Relaxed structures from a DFT study of randomly placed W vacancies in WC (P-6m2); 5.9 per 100 lattice sites, or 12% of the W sites

They can include metastable forms, forms that only their symmetry keeps from distorting, and reference structures, such as a clean host or a free molecule. Many lattices were held, and may come from another functional. Learned potentials proposed many of the starting structures, and made any amorphous part.

A periodic cell (102 C and 90 W atoms), relaxed in PBEsol with the lattice free:
192
Lattice="8.7318 -0.0097 -8.3613 5.8121 10.0754 5.5762 7.2637 -7.5416 8.3394" pbc="T T T"
W 8.748 0.008 -5.557
W 11.646 5.023 -5.551
W 10.173 2.499 -5.549
C 7.271 -0.818 -4.183
C 11.609 1.703 -4.196
C 10.169 4.197 -4.169
C 10.273 -0.362 -4.095
C 8.708 1.702 -4.144
W 13.122 -2.451 -2.943
W 13.029 2.541 -2.928
C 11.216 -3.184 -2.828
W 5.8 0.013 -2.765
W 8.774 -0.025 -2.77
W 11.632 5.025 -2.762
W 13.059 7.569 -2.785
W 7.262 2.518 -2.664
W 10.18 2.527 -2.742
W 8.709 5.041 -2.744
C 11.611 -3.355 -1.46
C 14.534 -3.356 -1.468
C 14.511 1.658 -1.489
C 13.149 -0.897 -1.445
C 4.372 -0.839 -1.375
C 7.274 -0.829 -1.389
C 10.104 -0.828 -1.355
C 8.807 1.646 -1.423
C 5.726 1.668 -1.389
C 11.609 1.79 -1.362
C 13.01 4.179 -1.361
C 7.271 4.268 -1.384
C 11.614 6.716 -1.38
C 14.515 6.791 -1.425
C 13.068 9.237 -1.385
C 10.159 4.192 -1.315
W 14.566 5.063 -0.192
W 11.635 -5.051 -0.075
W 10.155 -2.497 -0.099
W 13.092 -2.525 -0.083
W 11.635 -0.002 -0.149
W 14.535 -0.028 -0.057
W 13.08 2.513 -0.062
W 15.964 2.505 -0.078
W 15.976 -7.542 -0.011
W 14.52 -5.033 -0.039
W 7.294 -2.507 -0.012
W 15.985 -2.532 -0.032
W 2.894 0.015 0.049
W 8.737 0.05 -0.012
W 5.832 0.066 0.011
W 10.163 7.559 0.047
W 13.074 7.557 -0.003
W 4.369 2.517 0.135
W 10.147 2.512 0.108
W 5.836 5.04 0.074
W 11.626 5.045 0.054
W 8.703 5.052 0.072
C 11.633 -3.355 1.327
C 13.075 -0.854 1.332
C 10.195 -0.838 1.327
C 11.703 1.626 1.278
C 17.445 1.668 1.32
C 15.938 4.158 1.346
C 14.269 6.56 1.317
C 13.079 -5.868 1.359
C 15.961 -5.871 1.384
C 8.748 -3.353 1.35
C 14.528 -3.364 1.364
C 17.44 -3.357 1.401
C 5.921 -3.289 1.39
C 15.98 -0.852 1.367
C 1.444 -0.776 1.37
C 4.386 -0.771 1.355
C 7.305 -0.83 1.383
C 2.831 1.649 1.385
C 5.824 1.647 1.386
C 14.527 1.655 1.358
C 13.09 4.182 1.376
C 4.374 4.301 1.393
C 10.162 4.269 1.412
C 8.751 6.7 1.437
C 10.17 9.233 1.436
C 8.793 1.653 1.462
C 11.602 6.737 1.457
C 7.27 4.358 1.554
W 7.279 2.468 2.646
W 17.465 4.943 2.615
W 10.195 -2.526 2.738
W 11.639 0.023 2.722
W 13.093 2.497 2.739
W 15.979 2.49 2.726
W 18.905 2.502 2.709
W 14.575 5.056 2.709
W 13.079 -7.535 2.777
W 8.74 -5.034 2.758
W 11.635 -5.026 2.761
W 14.526 -5.027 2.792
W 7.297 -2.528 2.758
W 13.081 -2.52 2.755
W 15.974 -2.519 2.781
W 5.819 -0.02 2.754
W 8.739 0 2.762
W 14.53 -0.015 2.753
W 17.432 -0.006 2.761
W 13.112 7.542 2.777
W 8.685 10.054 2.816
W 2.917 0.025 2.87
W 11.642 5.027 2.917
W 5.774 5.08 2.928
W 8.78 5.08 2.872
W 10.172 7.55 2.864
C 4.454 -0.87 4.072
C 11.878 1.537 4.131
C 8.495 1.551 4.135
C 17.447 1.679 4.145
C 20.337 1.686 4.131
C 7.384 4.089 4.065
C 13.218 4.146 4.087
C 16.024 4.18 4.11
C 18.885 4.179 4.114
C 5.79 6.805 4.101
C 11.674 6.821 4.131
C 10.192 -5.873 4.173
C 13.082 -5.849 4.194
C 5.893 -3.387 4.168
C 8.749 -3.362 4.161
C 11.641 -3.358 4.156
C 14.527 -3.36 4.198
C 7.282 -0.854 4.154
C 10.196 -0.857 4.152
C 13.082 -0.851 4.159
C 15.976 -0.837 4.173
C 18.876 -0.83 4.174
C 5.86 1.621 4.179
C 14.544 1.674 4.161
C 4.347 4.272 4.246
C 10.288 4.344 4.218
C 14.449 6.649 4.23
C 7.259 9.325 4.253
C 8.834 6.602 4.501
W 5.815 -5.037 5.49
W 7.291 -2.526 5.537
W 5.81 -0.025 5.516
W 8.724 0.025 5.534
W 11.638 0.03 5.547
W 7.242 2.477 5.481
W 13.072 2.543 5.542
W 15.991 2.517 5.541
W 18.887 2.524 5.538
W 14.535 5.012 5.529
W 7.119 7.552 5.456
W 8.727 -5.037 5.555
W 11.618 -5.028 5.598
W 10.185 -2.517 5.554
W 13.086 -2.505 5.586
W 14.529 0.008 5.585
W 17.42 0.01 5.571
W 8.863 4.72 5.672
W 10.343 7.601 5.684
C 8.702 6.593 6.256
C 7.246 -5.865 6.933
C 8.723 -3.353 6.945
C 7.259 -0.846 6.936
C 10.173 -0.834 6.941
C 7.268 4.091 6.94
C 10.28 4.163 6.943
C 16.006 4.205 6.931
C 10.171 -5.863 6.977
C 11.633 -3.349 7.001
C 13.081 -0.83 6.986
C 15.976 -0.818 7.003
C 8.622 1.637 6.971
C 11.703 1.656 6.966
C 14.53 1.689 6.951
C 17.439 1.686 6.95
C 13.151 4.18 6.98
W 10.183 2.52 8.201
W 11.629 5.075 8.222
W 8.7 -0.01 8.326
W 11.627 0.013 8.341
W 13.101 2.537 8.336
W 15.993 2.535 8.348
W 8.706 -5.021 8.355
W 10.162 -2.509 8.357
W 14.53 0.02 8.463
C 13.002 -0.861 9.717
C 10.145 -0.841 9.738
C 11.619 1.69 9.723
C 14.538 1.79 9.704
C 10.241 4.158 9.678
C 13.08 4.204 9.723
W 11.6 0.006 11.12
W 13.106 2.513 11.123

A periodic cell (102 C and 90 W atoms), relaxed in PBEsol with the lattice free:
192
Lattice="-5.7833 10.0532 -2.7896 -5.7997 -0.0164 11.1334 10.1467 7.5477 5.5541" pbc="T T T"
C -4.332 9.292 -1.411
W -1.417 2.518 0.011
W -1.496 7.52 0.012
W -5.778 10.031 0.003
W -1.443 12.573 0.031
W -2.952 10.05 0.141
C 1.52 4.15 1.31
C -0.014 6.773 1.295
C -2.917 11.753 1.332
C 1.455 14.372 1.272
C -0.015 1.662 1.404
C -1.398 4.141 1.359
C -7.244 9.2 1.381
C -4.4 9.244 1.411
C -1.381 9.165 1.371
C 1.455 9.229 1.425
C 0.015 11.693 1.396
C -2.796 6.71 1.463
W -2.858 4.983 2.661
W -4.343 7.554 2.657
W 0.012 15.039 2.716
W 2.874 15.062 2.724
W -1.448 2.527 2.794
W 1.42 2.552 2.799
W 2.84 5.023 2.792
W 1.429 7.535 2.767
W -1.374 7.556 2.773
W 4.36 7.565 2.761
W -5.791 10.025 2.791
W 2.918 10.068 2.769
W -4.237 12.495 2.796
W 4.347 12.525 2.756
W 4.359 17.589 2.774
W -0.035 10.14 2.896
C 4.347 4.299 4.08
C -2.898 6.68 4.074
C -1.487 9.169 4.115
C 1.535 9.189 4.082
C 5.778 11.706 4.107
C 4.265 14.179 4.098
C -2.89 1.662 4.193
C -0.005 1.661 4.195
C -1.52 4.135 4.197
C -4.349 4.183 4.187
C -5.807 6.68 4.204
C 2.898 6.696 4.175
C 5.805 6.689 4.154
C 0.006 6.775 4.224
C -4.437 9.145 4.191
C -7.247 9.204 4.192
C 4.374 9.22 4.161
C 7.257 9.231 4.19
C -5.784 11.731 4.186
C -2.922 11.739 4.204
C 0.074 11.706 4.19
C 3.025 11.689 4.244
C -1.431 14.345 4.222
C 1.475 14.313 4.179
C 2.912 16.73 4.158
C 1.544 4.131 4.272
W -2.891 10.022 5.425
W -1.412 12.56 5.414
W -2.897 5.007 5.531
W 0.01 5.004 5.504
W -4.362 7.525 5.533
W -1.465 7.545 5.527
W 4.366 7.533 5.547
W 7.248 7.529 5.544
W 1.464 7.566 5.545
W 1.467 12.567 5.457
W 4.423 12.589 5.549
W 0.038 15.085 5.542
W 2.941 15.053 5.541
W -2.905 -0.008 5.581
W -4.348 2.494 5.567
W -1.459 2.503 5.601
W 2.943 5.014 5.596
W -7.283 7.528 5.587
W -5.801 10.042 5.579
W 2.921 10.041 5.552
W -8.706 10.051 5.586
W 5.803 10.093 5.553
W -4.348 12.554 5.585
W -5.84 4.999 5.681
C -4.268 4.139 6.896
C -0.004 6.686 6.906
C 5.805 6.685 6.912
C -5.815 6.81 6.91
C -4.364 9.204 6.947
C -1.537 9.182 6.924
C 1.518 9.183 6.941
C 4.365 9.216 6.941
C 7.265 9.217 6.934
C -5.713 11.707 6.946
C -2.902 11.733 6.912
C 2.91 11.737 6.915
C 0.003 11.8 6.939
C -1.336 14.176 6.86
C -2.911 1.669 6.994
C -1.442 4.184 6.978
C 1.447 4.177 6.955
C -2.913 6.681 6.954
C 2.891 6.684 6.954
C -10.135 9.187 7.004
C -7.248 9.231 6.979
C 5.736 11.691 7.007
C 1.465 14.232 6.956
C 4.294 14.184 7.005
W -0.021 10.061 8.193
W -2.958 5.003 8.345
W -4.396 7.527 8.34
W -1.463 7.549 8.31
W 4.356 7.545 8.333
W 7.248 7.54 8.335
W 1.448 7.554 8.316
W 5.804 10.044 8.345
W -2.917 10.052 8.294
W 2.9 10.054 8.33
W -1.462 12.596 8.28
W -0.006 15.055 8.338
W 2.888 15.071 8.347
W -4.37 2.533 8.363
W -7.214 7.575 8.37
W -8.708 10.098 8.407
W -5.788 10.116 8.376
W 1.447 12.556 8.376
W 4.341 12.553 8.369
W -4.407 12.652 8.397
W -1.469 2.517 8.452
W -0.017 5.021 8.451
W 2.903 5.026 8.461
C -7.084 4.143 9.636
C -0.088 11.663 9.594
C -5.804 1.649 9.732
C -2.993 1.642 9.709
C -1.49 4.222 9.69
C 1.428 4.159 9.72
C -8.603 6.661 9.663
C -2.897 6.687 9.718
C 5.799 6.695 9.744
C -0.009 6.814 9.675
C 2.9 6.796 9.684
C -4.352 9.213 9.713
C -1.449 9.216 9.688
C 1.446 9.208 9.717
C 4.34 9.206 9.728
C -2.908 11.747 9.713
C 2.962 11.697 9.745
C 1.447 14.296 9.688
C 0.003 16.736 9.727
C -4.26 4.136 9.837
C -5.809 6.777 9.813
C -7.256 9.225 9.776
C -5.705 11.714 9.842
C -4.347 14.188 9.761
C -1.318 14.167 9.776
C -8.773 11.669 9.861
W -2.872 15.078 10.995
W -4.333 2.472 11.148
W -5.828 4.979 11.114
W -2.8 4.959 11.137
W -4.344 7.532 11.126
W -1.404 7.542 11.101
W 1.446 7.498 11.101
W 4.308 7.521 11.124
W -2.877 10.041 11.102
W 0.008 10.072 11.069
W 2.901 10.059 11.119
W -1.384 12.521 11.095
W -5.777 10.041 11.186
W 0.053 15.053 11.15
W -4.319 12.534 11.273
C -2.899 6.682 12.517
C -0.001 6.797 12.529
C 2.889 6.782 12.535
C -1.439 9.205 12.487
C 1.443 9.2 12.452
C 4.346 9.198 12.52
C -2.803 11.67 12.473
C -0.006 11.698 12.519
C -1.425 14.228 12.492
C -1.541 4.132 12.578
C 2.967 11.708 12.596
C 1.454 14.334 12.63
W -0.021 5.037 13.76
W 1.449 7.549 13.895
W 4.345 7.521 13.912
W 0.008 10.046 13.886
W 2.881 10.044 13.903
W 1.482 12.553 13.93
W 0.009 15.083 14.021
C 2.896 6.672 15.271

A periodic cell (102 C and 90 W atoms), relaxed in PBEsol with the lattice free:
192
Lattice="-7.2601 7.53 5.5681 -10.1747 -7.5341 -2.7923 1.4564 -7.526 11.1367" pbc="T T T"
W -10.168 -7.506 -2.768
C -7.313 -5.806 -1.419
C -10.087 -5.935 -1.304
W -11.688 -5.064 -0.108
W -5.853 -5.025 -0.136
W -10.168 -7.617 -0.006
W -8.69 -5.03 0.007
W -7.259 -2.515 0.007
W -4.362 -2.51 -0.031
C -11.723 -3.429 1.317
C -4.419 -0.877 1.338
C -8.786 -8.413 1.421
C -10.182 -5.859 1.354
C -7.269 -5.771 1.42
C -8.643 -3.39 1.373
C -14.544 -3.346 1.367
C -5.806 -3.334 1.379
C -2.909 -3.274 1.391
C -7.179 -0.878 1.357
C -1.376 -0.891 1.37
C -10.212 -0.847 1.389
W -7.276 -7.521 2.684
W -11.635 -4.985 2.749
W -5.809 -5.02 2.735
W -8.718 -10.054 2.775
W -10.172 -7.524 2.763
W -8.71 -4.973 2.804
W -13.039 -2.537 2.778
W -7.292 -2.495 2.781
W -4.346 -2.473 2.759
W -1.415 -2.543 2.783
W -11.485 -0.028 2.781
W -5.839 -0.029 2.779
W -4.408 2.497 2.774
W -14.502 0.038 2.889
C -10.174 -10.825 4.134
C -11.631 -8.369 4.149
C -8.717 -8.368 4.146
C -5.82 -8.365 4.147
C -13.07 -5.862 4.14
C -5.818 -3.346 4.126
C -16.012 -0.859 4.132
C -12.952 -0.878 4.086
C -10.161 4.146 4.113
C -7.279 -5.86 4.154
C -4.454 -5.911 4.204
C -10.163 -5.848 4.199
C -11.708 -3.396 4.207
C -8.641 -3.417 4.25
C -14.528 -3.339 4.2
C -2.9 -3.266 4.166
C 0.005 -3.316 4.211
C -10.206 -0.873 4.186
C -7.199 -0.877 4.174
C -4.418 -0.86 4.184
C -1.392 -0.892 4.198
C -11.53 1.613 4.233
C -5.744 1.625 4.198
C -8.744 1.732 4.25
C -2.901 1.747 4.187
C -7.249 4.263 4.225
W -2.918 -5.034 5.445
W -8.734 -0.019 5.395
W -4.351 -7.555 5.543
W -10.177 -2.527 5.5
W -4.354 -2.511 5.535
W -11.653 -0.036 5.544
W -5.795 -0.001 5.547
W -2.892 0.007 5.453
W -8.747 -10.049 5.574
W -5.81 -10.047 5.576
W -10.178 -7.532 5.565
W -7.271 -7.53 5.557
W -14.564 -5.052 5.553
W -11.636 -5.031 5.568
W -5.817 -5.04 5.555
W -16.027 -2.499 5.562
W -13.079 -2.499 5.559
W -7.266 -2.523 5.563
W -1.45 -2.512 5.552
W -7.251 2.518 5.558
W -4.349 2.51 5.551
W -8.708 5.017 5.578
W -5.792 5.033 5.58
W -8.71 -5.031 5.678
W -10.182 2.519 5.667
C -1.527 -5.904 6.844
C -8.694 1.634 6.839
C -10.241 -5.897 6.948
C -7.193 -5.904 6.941
C -4.367 -5.853 6.936
C -14.532 -3.358 6.92
C -2.903 -3.363 6.946
C -8.741 -3.241 6.929
C -10.166 -0.833 6.939
C -4.346 -0.836 6.928
C -11.757 1.629 6.851
C -5.727 1.63 6.915
C -7.249 4.227 6.917
C -8.53 -13.493 6.966
C -7.269 -10.855 6.986
C -10.171 -10.623 6.971
C -11.63 -8.37 6.964
C -8.705 -8.354 6.99
C -5.832 -8.357 6.961
C -2.893 -8.302 7.009
C -13.08 -5.858 6.952
C -11.617 -3.356 6.975
C -5.812 -3.352 6.974
C -13.009 -0.88 6.987
C -7.278 -0.818 6.951
W -4.363 -7.521 8.35
W -2.888 -5.037 8.318
W -7.285 -2.5 8.345
W -4.352 -2.505 8.337
W -1.429 -2.523 8.345
W -11.636 0.031 8.314
W -5.798 0.03 8.335
W -2.905 -0.002 8.328
W -8.703 0.129 8.28
W -7.283 -12.585 8.373
W -11.595 -10.042 8.357
W -8.752 -10.038 8.396
W -5.793 -10.034 8.359
W -13.074 -7.533 8.356
W -10.176 -7.491 8.377
W -7.268 -7.487 8.399
W -1.459 -7.499 8.358
W -14.526 -5.045 8.356
W -11.62 -5.037 8.388
W -5.835 -5.038 8.379
W -13.067 -2.515 8.351
W -10.131 -2.518 8.419
C -10.165 -0.723 9.62
C -4.336 -10.794 9.736
C -11.633 -8.354 9.738
C -2.888 -8.384 9.724
C -4.366 -5.836 9.721
C -11.692 -3.401 9.707
C -5.816 -3.33 9.747
C -2.911 -3.34 9.728
C -7.263 -0.814 9.697
C -4.355 -0.833 9.73
C -7.28 -10.876 9.757
C -10.165 -10.798 9.831
C -8.717 -8.363 9.79
C -5.831 -8.364 9.751
C -1.68 -5.988 9.76
C -13.085 -5.854 9.773
C -10.281 -5.87 9.835
C -14.537 -3.355 9.754
C -8.693 -3.274 9.752
C -8.668 1.627 9.78
C -5.735 1.63 9.788
C -7.186 -5.889 9.862
W -11.634 -10.035 11.141
W -4.335 -7.531 11.135
W -14.573 -5.031 11.145
W -8.712 -4.958 11.053
W -2.89 -5.02 11.136
W -7.266 -2.525 11.137
W -4.354 -2.488 11.138
W -8.763 -0.048 11.109
W -5.796 0.011 11.138
W -7.268 2.487 11.099
W -13.09 -7.516 11.171
W -10.193 -7.514 11.156
W -1.448 -7.498 11.237
W -5.795 -5.004 11.243
W -8.731 -10.045 11.265
W -7.255 -7.524 11.277
W -11.646 -4.982 11.261
C -14.518 -8.358 12.548
C -13.129 -5.868 12.518
C -10.057 -5.865 12.457
C -4.285 -5.899 12.501
C -7.283 -5.782 12.481
C -1.512 -5.797 12.522
C -11.642 -3.26 12.496
C -5.803 -3.25 12.495
C -2.913 -3.335 12.544
C -7.277 -0.841 12.534
C -4.356 -0.823 12.55
C -5.76 1.639 12.485
C -11.606 -8.343 12.582
C -8.603 -3.447 12.612
W -10.175 -2.54 13.807
W -8.62 -5.111 13.925
W -7.215 -2.519 13.927
W -4.38 -2.498 13.932
W -5.82 0.034 13.933
C -7.274 -0.837 15.344
